Relaxed surfaces of La6Sr21O26 (Immm)

Miller indices refer to the conventional cell with roughly a = 11.0 Å, b = 10.9 Å, c = 15.5 Å. A slab's termination, or an adsorbate's site, needn't be the most stable one. Unless it was free, the lattice is the bulk crystal's, which may come from another functional.

A (001) slab (12 La, 52 O and 42 Sr atoms), relaxed in r2SCAN:
106
Lattice="10.9621 0 0 0 10.9843 0 0 0 28.5986" pbc="T T F"
Sr 0 0 7.564
Sr 3.656 0 7.702
Sr 7.306 0 7.702
Sr 0 3.701 7.734
Sr 3.665 3.706 7.719
Sr 7.297 3.706 7.719
Sr 0 7.283 7.734
Sr 3.665 7.279 7.719
Sr 7.297 7.279 7.719
O 1.831 5.492 7.981
O 5.481 5.492 7.968
O 9.131 5.492 7.981
O 1.825 1.822 8.089
O 5.481 1.826 8.1
O 9.137 1.822 8.089
O 1.825 9.162 8.089
O 5.481 9.158 8.1
O 9.137 9.162 8.089
O 3.643 0 10.376
O 7.319 0 10.376
La 5.481 1.81 10.425
La 1.882 1.878 10.399
La 9.08 1.878 10.399
O 0 3.61 10.389
O 3.653 3.63 10.398
O 7.309 3.63 10.398
Sr 1.828 5.492 10.416
Sr 5.481 5.492 10.412
Sr 9.134 5.492 10.416
O 0 7.374 10.389
O 3.653 7.354 10.398
O 7.309 7.354 10.398
La 1.882 9.106 10.399
La 9.08 9.106 10.399
La 5.481 9.175 10.425
Sr 3.65 0 13.021
Sr 7.312 0 13.021
O 5.481 1.843 12.977
O 1.833 1.85 12.969
O 9.13 1.85 12.969
Sr 0 3.676 13.026
Sr 3.656 3.678 13.03
Sr 7.306 3.678 13.03
O 1.828 5.492 13.023
O 5.481 5.492 13.014
O 9.134 5.492 13.023
Sr 0 7.308 13.026
Sr 3.656 7.306 13.03
Sr 7.306 7.306 13.03
O 1.833 9.134 12.969
O 5.481 9.141 12.977
O 9.13 9.134 12.969
Sr 0 0 13.06
Sr 5.481 5.492 15.539
O 0 0 15.585
O 3.653 0 15.576
O 7.309 0 15.576
Sr 1.825 1.814 15.568
Sr 5.481 1.816 15.572
Sr 9.137 1.814 15.568
O 0 3.649 15.622
O 3.649 3.642 15.63
O 7.314 3.642 15.63
Sr 1.831 5.492 15.578
Sr 9.131 5.492 15.578
O 0 7.335 15.622
O 3.649 7.342 15.63
O 7.314 7.342 15.63
Sr 1.825 9.171 15.568
Sr 5.481 9.168 15.572
Sr 9.137 9.171 15.568
Sr 0 0 18.186
Sr 3.653 0 18.183
Sr 7.309 0 18.183
O 1.828 1.862 18.2
O 5.481 1.882 18.21
O 9.134 1.862 18.2
La 3.599 3.614 18.2
La 7.364 3.614 18.2
La 0 3.683 18.174
O 1.838 5.492 18.222
O 9.124 5.492 18.222
La 0 7.302 18.174
La 3.599 7.37 18.2
La 7.364 7.37 18.2
O 1.828 9.122 18.2
O 5.481 9.103 18.21
O 9.134 9.122 18.2
O 0 3.666 20.498
O 3.656 3.67 20.51
O 7.306 3.67 20.51
O 0 7.318 20.498
O 3.656 7.314 20.51
O 7.306 7.314 20.51
O 0 0 20.63
O 3.65 0 20.617
O 7.312 0 20.617
Sr 1.816 1.787 20.879
Sr 5.481 1.791 20.864
Sr 9.146 1.787 20.879
Sr 1.825 5.492 20.896
Sr 9.137 5.492 20.896
Sr 1.816 9.198 20.879
Sr 5.481 9.193 20.864
Sr 9.146 9.198 20.879
Sr 5.481 5.492 21.034

A (110) slab (12 La, 52 O and 42 Sr atoms), relaxed in r2SCAN:
106
Lattice="10.9488 0 0 0.049 10.9486 0 0 0 28.7268" pbc="T T F"
La 5.496 5.471 7.609
Sr 1.802 1.794 7.785
Sr 5.474 1.794 7.81
Sr 9.129 1.887 7.83
Sr 1.818 5.466 7.81
Sr 9.164 5.474 7.794
Sr 1.928 9.12 7.83
Sr 5.515 9.139 7.794
La 9.25 9.209 7.851
O 10.954 3.654 8.029
O 7.198 3.766 7.995
O 3.798 7.181 7.995
O 10.891 7.427 8.039
O 3.703 10.938 8.029
O 7.475 10.858 8.039
O 10.908 10.859 8.015
O 3.768 3.751 8.092
O 7.214 7.182 8.122
O 9.142 9.102 10.33
O 1.861 1.853 10.408
O 5.441 1.856 10.399
O 9.123 1.85 10.42
O 1.88 5.433 10.399
O 9.097 5.568 10.439
O 1.891 9.115 10.42
O 5.609 9.072 10.439
Sr 0.032 0.032 10.498
Sr 7.296 0.052 10.497
La 3.6 3.584 10.477
Sr 7.331 3.638 10.47
Sr 10.943 3.664 10.478
Sr 0.084 7.296 10.497
Sr 3.671 7.315 10.47
La 7.368 7.335 10.478
Sr 3.713 10.926 10.478
O 3.683 3.667 13.044
O 10.993 10.944 13.047
O 3.659 0.001 13.064
O 7.324 0.001 13.065
Sr 5.483 1.833 13.085
La 1.869 1.86 13.113
Sr 9.131 1.856 13.053
O 0.017 3.659 13.064
O 7.296 3.703 13.096
Sr 1.858 5.475 13.085
Sr 9.173 5.482 13.095
O 0.034 7.324 13.065
O 3.736 7.279 13.096
O 7.328 7.296 13.073
Sr 1.897 9.123 13.053
Sr 5.523 9.148 13.095
Sr 9.178 9.137 13.078
La 5.475 5.451 13.191
La 0.057 0.057 15.536
Sr 3.675 0.033 15.642
Sr 7.308 0.025 15.631
O 9.185 1.805 15.631
La 3.663 3.647 15.614
Sr 0.049 3.674 15.642
Sr 0.058 7.308 15.631
Sr 7.352 7.319 15.649
O 1.846 9.177 15.631
O 1.849 1.841 15.683
O 5.515 1.848 15.663
Sr 7.35 3.652 15.674
O 1.873 5.507 15.663
O 5.536 5.512 15.679
O 9.157 5.506 15.662
Sr 3.684 7.333 15.674
O 5.547 9.132 15.662
O 9.202 9.161 15.654
Sr 5.538 1.843 18.249
Sr 1.868 5.53 18.249
Sr 5.5 5.475 18.229
Sr 9.185 5.456 18.23
La 9.162 9.121 18.249
Sr 5.497 9.16 18.23
O 3.652 0.075 18.328
La 1.932 1.924 18.25
Sr 9.15 1.87 18.256
O 0.091 3.651 18.328
O 3.671 3.655 18.319
O 7.358 3.657 18.307
O 3.69 7.341 18.307
O 10.921 7.384 18.288
Sr 1.91 9.142 18.256
O 7.433 10.888 18.288
O 7.387 7.355 18.396
O 1.764 1.756 20.635
O 9.316 9.274 20.605
O 9.283 1.741 20.732
O 5.527 1.853 20.698
O 1.878 5.518 20.698
O 5.622 5.597 20.712
O 9.055 5.599 20.688
O 5.639 9.029 20.688
O 1.783 9.275 20.732
Sr 3.714 0.042 20.916
Sr 7.317 0.033 20.933
Sr 7.352 3.62 20.897
Sr 0.058 3.714 20.916
Sr 3.73 3.713 20.941
La 7.279 7.247 20.876
Sr 0.066 7.317 20.933
Sr 3.653 7.336 20.897
La 0.036 0.036 21.118

A (211) slab (18 La, 78 O and 63 Sr atoms), relaxed in r2SCAN with the first 79 atoms held:
159
Lattice="10.9488 0 0 5.4121 18.1537 0 0 0 31.2496" pbc="T T F"
O 3.675 5.543 12.464
O 7.285 5.511 12.504
O 10.936 5.489 12.522
O 5.391 11.521 12.503
O 9.089 11.55 12.502
O 12.753 11.551 12.513
O 7.23 17.612 12.469
O 10.897 17.6 12.5
O 14.599 17.644 12.499
La 9.103 3.86 13.245
Sr 5.479 3.844 13.275
Sr 1.841 3.868 13.287
Sr 7.307 9.932 13.267
Sr 10.905 9.899 13.278
La 3.573 9.963 13.274
Sr 5.43 15.942 13.303
Sr 9.081 15.958 13.281
Sr 12.741 15.967 13.262
O 10.949 2.205 14.046
O 12.792 8.299 14.026
O 14.541 14.297 14.05
O 3.651 2.205 14.063
O 7.33 2.214 14.07
O 9.079 8.212 14.094
O 7.271 14.306 14.057
O 10.922 14.306 14.074
Sr 1.841 0.553 14.839
Sr 5.492 0.569 14.817
La 7.349 6.548 14.846
Sr 10.966 6.612 14.842
Sr 9.081 12.643 14.833
Sr 5.443 12.667 14.844
Sr 9.13 0.544 14.858
Sr 3.615 6.579 14.853
La 12.768 12.651 14.875
O 1.833 4.961 15.618
O 5.531 4.99 15.617
O 9.118 4.96 15.607
O 3.637 11 15.616
O 10.935 11.022 15.598
O 12.684 17.021 15.621
O 5.437 17.065 15.62
O 7.247 10.968 15.656
O 9.104 17.053 15.651
La 10.932 15.364 16.335
Sr 3.665 3.324 16.386
Sr 7.306 3.289 16.414
Sr 10.96 3.306 16.4
Sr 9.137 9.366 16.412
Sr 12.757 9.366 16.405
Sr 7.246 15.401 16.387
Sr 14.575 15.401 16.394
La 5.452 9.403 16.464
O 7.279 7.713 17.149
O 9.136 13.799 17.144
O 5.44 1.623 17.183
O 1.853 1.653 17.192
O 9.138 1.652 17.182
O 3.699 7.746 17.179
O 10.946 7.701 17.179
O 5.448 13.744 17.202
O 12.746 13.767 17.184
Sr 7.356 0.034 17.947
Sr 1.841 6.068 17.941
La 3.615 12.116 17.925
Sr 0.005 0.001 17.957
La 3.622 0.064 17.953
Sr 5.479 6.044 17.983
Sr 9.13 6.059 17.96
Sr 7.302 12.124 17.967
Sr 10.94 12.1 17.955
O 3.641 4.399 18.729
O 7.32 4.408 18.736
O 5.462 10.461 18.726
O 9.112 10.46 18.743
O 12.791 10.469 18.75
O 7.304 16.555 18.706
O 10.97 4.408 18.754
O 14.54 16.467 18.773
Sr 3.504 7.011 7.926
La 8.919 1.074 8.085
Sr 7.123 7.178 8.091
Sr 1.84 1.17 8.197
O 7.414 2.638 8.245
O 3.485 2.675 8.312
Sr 5.351 1.426 8.508
Sr 10.862 7.317 8.528
O 5.222 8.218 8.863
O 10.678 2.008 8.966
O 12.719 5.974 9.416
O 9.036 5.862 9.47
O 8.977 17.824 9.54
O 12.876 17.948 9.455
O 5.606 5.58 9.559
O 3.575 11.752 9.742
Sr 5.378 10.394 9.768
Sr 10.988 4.194 9.949
Sr 12.845 10.308 9.943
La 7.339 4.144 9.953
Sr 3.582 4.185 10.046
Sr 9.058 10.234 10.108
Sr 14.517 16.137 10.063
La 7.4 16.156 10.081
Sr 10.969 16.368 10.106
O 5.555 2.642 10.945
O 10.843 8.705 10.86
O 7.298 8.755 11.105
O 9.046 14.948 11.107
O 12.689 14.914 11.09
O 5.598 14.96 11.054
O 1.709 2.634 11.19
La 5.392 7.246 11.201
O 9.048 2.772 11.263
O 3.568 8.797 11.284
La 10.939 1.117 11.538
Sr 14.569 13.14 11.54
Sr 9.087 7.103 11.647
Sr 3.643 1.048 11.664
Sr 7.291 0.974 11.673
Sr 12.736 7.092 11.653
Sr 10.925 13.236 11.688
Sr 7.243 13.156 11.767
Sr 10.937 8.824 19.509
Sr 5.525 14.894 19.491
Sr 5.512 2.82 19.586
Sr 9.149 2.822 19.557
Sr 3.667 8.81 19.615
Sr 7.285 8.828 19.622
La 1.83 2.805 19.693
Sr 9.059 14.917 19.725
La 12.811 14.86 19.734
O 3.635 1.208 19.968
O 11.051 1.237 20.124
O 5.489 7.126 20.124
O 12.677 7.083 20.138
O 14.565 13.147 20.097
O 9.189 7.053 20.157
O 11.041 13.147 20.205
O 7.28 13.151 20.182
O 7.357 1.292 20.434
Sr 7.268 5.681 21.101
Sr 3.667 5.76 21.137
Sr 9.129 11.811 21.101
La 10.924 5.773 21.166
Sr 12.754 11.684 21.191
Sr 14.541 17.765 21.175
O 12.673 16.364 21.321
Sr 5.478 12.054 21.359
O 9.189 16.478 21.428
Sr 7.301 17.821 21.394
O 1.732 4.226 21.554
La 10.906 17.779 21.556
O 9.27 4.118 21.699
O 5.414 4.054 21.765
O 2.135 1.582 22.748
Sr 7.365 2.613 22.709
Sr 11.081 2.735 23.036
O 5.422 1.36 23.148
La 3.827 2.81 23.193

A (103) slab (18 La, 78 O and 63 Sr atoms), relaxed in r2SCAN with the first 97 atoms held:
159
Lattice="10.9621 0 0 5.4811 18.1973 0 0 0 32.6859" pbc="T T F"
O 3.651 1.086 12.411
O 7.311 1.086 12.411
O 10.962 1.104 12.448
O 5.481 7.186 12.483
O 9.132 7.203 12.52
O 12.792 7.203 12.52
O 7.31 13.247 12.464
O 10.962 13.228 12.473
O 14.614 13.247 12.464
Sr 3.659 5.518 13.222
Sr 7.303 5.518 13.222
Sr 10.962 5.511 13.227
La 9.067 11.641 13.217
La 12.857 11.641 13.217
La 5.481 11.566 13.252
Sr 7.303 17.666 13.257
Sr 10.962 17.658 13.259
Sr 14.621 17.666 13.257
O 1.832 3.882 14.016
O 5.481 3.877 14.005
O 9.131 3.882 14.016
O 3.644 9.946 14.012
O 7.318 9.946 14.012
O 5.481 16.015 14.018
O 9.131 16.009 14.007
O 12.794 16.009 14.007
Sr 3.659 2.225 14.766
Sr 7.303 2.225 14.766
Sr 10.962 2.233 14.764
La 5.481 8.325 14.771
La 9.067 8.25 14.806
La 12.857 8.25 14.806
Sr 7.303 14.373 14.801
Sr 10.962 14.38 14.796
Sr 14.621 14.373 14.801
O 5.481 12.705 15.54
O 9.132 12.688 15.503
O 12.792 12.688 15.503
O 1.83 0.608 15.612
O 5.481 0.59 15.575
O 9.132 0.608 15.612
O 3.652 6.644 15.559
O 7.31 6.644 15.559
O 10.962 6.663 15.55
Sr 1.826 4.973 16.343
Sr 5.481 4.973 16.343
Sr 9.137 4.973 16.343
Sr 3.666 11.039 16.344
Sr 7.296 11.039 16.344
Sr 5.481 17.086 16.305
Sr 9.147 17.104 16.342
Sr 12.778 17.104 16.342
Sr 10.962 11.056 16.381
O 3.652 3.301 17.127
O 7.31 3.301 17.127
O 10.962 3.282 17.135
O 9.132 9.338 17.073
O 12.792 9.338 17.073
O 5.481 9.356 17.111
O 10.962 15.438 17.145
O 7.311 15.455 17.183
O 14.614 15.455 17.183
La 5.481 1.62 17.915
La 1.895 1.695 17.88
La 9.067 1.695 17.88
Sr 3.659 7.72 17.92
Sr 7.303 7.72 17.92
Sr 10.962 7.712 17.922
Sr 5.481 13.763 17.89
Sr 9.14 13.77 17.885
Sr 12.784 13.77 17.885
O 3.644 0 18.674
O 7.318 0 18.674
O 1.832 6.064 18.67
O 5.481 6.069 18.681
O 9.131 6.064 18.67
O 7.313 12.134 18.679
O 10.962 12.128 18.667
O 14.612 12.134 18.679
Sr 5.481 10.485 19.427
Sr 9.14 10.477 19.429
Sr 12.784 10.477 19.429
La 10.962 16.577 19.434
Sr 3.659 4.427 19.463
Sr 7.303 4.427 19.463
Sr 10.962 4.434 19.459
La 7.376 16.502 19.469
La 14.548 16.502 19.469
O 1.83 2.742 20.166
O 9.132 2.742 20.166
O 5.481 2.76 20.203
O 10.962 8.842 20.238
O 5.481 14.915 20.213
O 9.133 14.896 20.222
O 12.791 14.896 20.222
O 3.651 8.859 20.275
O 7.311 8.859 20.275
Sr 7.304 14.946 8.282
Sr 10.969 14.948 8.301
Sr 14.616 14.978 8.314
O 5.494 16.427 8.252
O 9.135 16.44 8.256
O 12.779 16.43 8.268
O 5.489 13.518 9.524
O 9.132 13.517 9.535
O 12.784 13.517 9.538
O 9.143 1.106 9.665
La 5.426 17.938 9.774
La 12.849 17.956 9.778
La 9.136 17.794 9.871
Sr 3.661 11.949 10.003
Sr 7.301 11.935 9.997
Sr 10.963 11.937 10.04
O 14.622 16.534 10.915
O 7.373 16.583 10.944
O 10.895 16.574 10.936
O 5.482 10.471 11.216
O 9.136 10.467 11.229
O 12.788 10.467 11.23
Sr 10.96 8.602 11.434
Sr 9.137 2.573 11.476
Sr 3.65 8.678 11.529
Sr 7.314 8.663 11.521
Sr 1.824 2.594 11.595
Sr 5.491 2.592 11.599
Sr 5.485 14.849 11.578
Sr 9.135 14.82 11.61
Sr 12.787 14.876 11.572
Sr 5.472 7.353 21.086
Sr 9.138 7.352 21.091
Sr 7.309 13.323 21.076
Sr 10.958 13.294 21.108
Sr 14.618 13.267 21.114
Sr 3.649 1.282 21.165
Sr 7.312 1.268 21.157
Sr 12.787 7.373 21.21
Sr 10.964 1.343 21.252
O 7.308 17.676 21.457
O 10.961 17.671 21.47
O 14.617 17.676 21.456
O 5.548 11.569 21.75
O 9.07 11.56 21.742
O 12.783 11.609 21.771
Sr 5.48 16.206 22.646
Sr 9.142 16.208 22.689
Sr 12.782 16.194 22.683
La 7.307 10.349 22.814
La 3.594 10.187 22.908
La 11.017 10.205 22.912
O 12.782 8.84 23.021
O 14.621 14.626 23.148
O 7.311 14.626 23.151
O 10.954 14.625 23.162
O 3.665 11.713 24.418
O 7.309 11.703 24.43
O 10.949 11.716 24.434
Sr 5.475 13.195 24.385
Sr 9.139 13.197 24.404
Sr 12.789 13.164 24.372
